Relaxed structures from a DFT study of MeOH adsorbed on a free monolayer of MoS2, with one top S in 16 missing

They can include metastable forms and reference structures, such as a clean host or a free molecule. Learned potentials proposed many of the starting structures, and made any amorphous part.

A slab (CH4Mo16OS31), relaxed in r2SCAN+rVV10 with the first atom held:
53
Lattice="12.6927 0 0 -6.3464 10.9922 0 0 0 20" pbc="T T F"
S 1.587 0.916 5.052
S 11.074 0.922 5.048
S 4.769 6.426 5.05
S 3.162 9.199 5.045
S 6.331 9.178 4.994
S 4.748 0.939 5.098
S 7.913 0.939 5.098
S -0.016 3.682 5.074
S 3.167 3.677 5.089
S 6.331 3.68 5.099
S 9.493 3.678 5.089
S -1.607 6.433 5.075
S 1.572 6.431 5.073
S 7.891 6.428 5.052
S -3.2 9.203 5.052
S -0.016 9.189 5.086
Mo -0.014 1.821 6.605
Mo 3.153 1.841 6.643
Mo 9.508 1.841 6.642
Mo -1.608 4.597 6.631
Mo 1.575 4.597 6.631
Mo 4.751 4.61 6.643
Mo 7.911 4.609 6.643
Mo -3.218 7.364 6.607
Mo -0.016 7.352 6.63
Mo 3.185 7.361 6.604
Mo 6.326 7.406 6.569
Mo -4.83 10.068 6.57
Mo -1.613 10.097 6.64
Mo 1.583 10.095 6.639
Mo 4.791 10.066 6.556
Mo 6.33 1.852 6.658
S 1.526 0.865 8.162
S 4.734 0.928 8.206
S 7.928 0.927 8.205
S 11.139 0.861 8.158
S -0.015 3.662 8.17
S 3.154 3.687 8.195
S 6.33 3.697 8.207
S 9.507 3.686 8.196
S -1.623 6.443 8.171
S 1.59 6.443 8.169
S 4.782 6.507 8.162
S 7.874 6.507 8.159
S -3.271 9.179 8.157
S -0.015 9.175 8.193
S 3.245 9.174 8.156
H 5.955 9.866 9.743
O 6.497 9.078 9.86
H -4.734 10.109 10.945
C 7.288 9.246 11.03
H -4.8 8.346 11.13
H 6.67 9.357 11.926

A slab (CH4Mo16OS31), relaxed in r2SCAN+rVV10 with the first atom held:
53
Lattice="12.6927 0 0 -6.3464 10.9922 0 0 0 20" pbc="T T F"
S 1.587 0.916 5.052
S 11.075 0.922 5.047
S 6.331 9.18 4.997
S 4.747 0.937 5.102
S 7.912 0.938 5.101
S -0.015 3.683 5.076
S 3.167 3.679 5.091
S 6.33 3.679 5.101
S 9.494 3.679 5.089
S -1.606 6.435 5.078
S 1.572 6.433 5.077
S 4.769 6.428 5.055
S 7.891 6.43 5.055
S -3.199 9.204 5.055
S -0.017 9.191 5.091
S 3.161 9.2 5.05
Mo -0.014 1.821 6.606
Mo 3.151 1.841 6.645
Mo 9.509 1.841 6.642
Mo -1.607 4.598 6.633
Mo 1.575 4.597 6.633
Mo 4.751 4.609 6.646
Mo 7.911 4.609 6.643
Mo -3.218 7.365 6.61
Mo -0.017 7.354 6.634
Mo 3.184 7.361 6.608
Mo 6.327 7.409 6.572
Mo -4.829 10.071 6.572
Mo -1.614 10.097 6.646
Mo 1.582 10.097 6.645
Mo 4.793 10.07 6.558
Mo 6.33 1.852 6.661
S 1.524 0.865 8.164
S 4.732 0.929 8.21
S 7.929 0.931 8.208
S 11.139 0.862 8.159
S -0.016 3.661 8.172
S 3.152 3.685 8.198
S 6.331 3.696 8.209
S 9.508 3.685 8.196
S -1.623 6.444 8.174
S 1.589 6.442 8.173
S 4.782 6.506 8.165
S 7.876 6.504 8.16
S -3.276 9.18 8.162
S -0.016 9.176 8.199
S 3.246 9.175 8.161
H 5.543 9.184 9.76
O 6.499 9.113 9.862
H 6.363 7.339 10.963
C 6.772 8.352 11.033
H 7.856 8.284 11.114
H 6.382 8.838 11.933

A slab (CH4Mo16OS31), relaxed in r2SCAN+rVV10 with the first atom held:
53
Lattice="12.6927 0 0 -6.3464 10.9922 0 0 0 20" pbc="T T F"
S 1.587 0.916 5.052
S 11.074 0.922 5.048
S 4.768 6.426 5.05
S 3.161 9.199 5.044
S 6.331 9.178 4.994
S 4.747 0.938 5.098
S 7.913 0.938 5.098
S -0.016 3.682 5.074
S 3.167 3.677 5.089
S 6.331 3.679 5.099
S 9.493 3.678 5.089
S -1.607 6.433 5.075
S 1.572 6.431 5.073
S 7.891 6.428 5.053
S -3.2 9.203 5.052
S -0.017 9.189 5.086
Mo -0.015 1.821 6.605
Mo 3.153 1.84 6.644
Mo 9.508 1.841 6.642
Mo -1.608 4.597 6.632
Mo 1.575 4.596 6.631
Mo 4.75 4.609 6.643
Mo 7.91 4.609 6.643
Mo -3.219 7.363 6.607
Mo -0.017 7.352 6.63
Mo 3.185 7.361 6.604
Mo 6.325 7.406 6.569
Mo -4.83 10.068 6.57
Mo -1.613 10.096 6.64
Mo 1.583 10.095 6.639
Mo 4.791 10.066 6.555
Mo 6.33 1.851 6.658
S 1.525 0.865 8.162
S 4.733 0.928 8.206
S 7.927 0.927 8.205
S 11.139 0.861 8.158
S -0.016 3.662 8.17
S 3.153 3.686 8.195
S 6.33 3.696 8.207
S 9.507 3.686 8.196
S -1.623 6.443 8.171
S 1.59 6.442 8.169
S 4.782 6.507 8.162
S 7.873 6.507 8.159
S -3.272 9.179 8.157
S -0.015 9.175 8.193
S 3.245 9.174 8.156
H 5.944 9.857 9.75
O 6.487 9.069 9.865
C 7.279 9.235 11.035
H -4.743 10.097 10.952
H -4.809 8.334 11.132
H 6.662 9.342 11.933

A slab (CH4Mo16OS31), relaxed in r2SCAN+rVV10 with the first atom held:
53
Lattice="12.6927 0 0 -6.3464 10.9922 0 0 0 20" pbc="T T F"
S 1.587 0.916 5.052
S 11.076 0.92 5.047
S 4.766 6.427 5.047
S 7.897 6.429 5.047
S 3.164 9.204 5.046
S 6.332 9.183 4.993
S 4.748 0.941 5.097
S 7.914 0.94 5.097
S -0.015 3.682 5.074
S 3.168 3.679 5.088
S 6.331 3.681 5.098
S 9.496 3.681 5.086
S -1.604 6.435 5.073
S 1.572 6.434 5.073
S -3.198 9.207 5.051
S -0.015 9.193 5.086
Mo -0.015 1.821 6.606
Mo 3.153 1.843 6.642
Mo 9.511 1.843 6.639
Mo -1.606 4.599 6.63
Mo 1.576 4.599 6.63
Mo 4.752 4.611 6.642
Mo 7.912 4.612 6.64
Mo -3.214 7.367 6.604
Mo -0.016 7.355 6.63
Mo 3.183 7.366 6.602
Mo 6.329 7.408 6.558
Mo -4.827 10.067 6.571
Mo -1.612 10.099 6.641
Mo 1.584 10.099 6.64
Mo 4.792 10.067 6.561
Mo 6.332 1.854 6.657
S 1.527 0.865 8.16
S 4.734 0.931 8.206
S 7.931 0.932 8.204
S 11.136 0.862 8.157
S -0.015 3.662 8.17
S 3.154 3.688 8.195
S 6.333 3.698 8.205
S 9.509 3.688 8.193
S -1.621 6.446 8.169
S 1.59 6.445 8.169
S 4.782 6.513 8.159
S 7.877 6.512 8.156
S -3.268 9.18 8.158
S -0.014 9.178 8.194
S 3.245 9.178 8.159
H 5.981 8.476 9.801
O 6.499 9.284 9.873
H -4.724 8.348 11.032
C 7.291 9.209 11.053
H -4.804 10.119 11.086
H 6.673 9.161 11.955
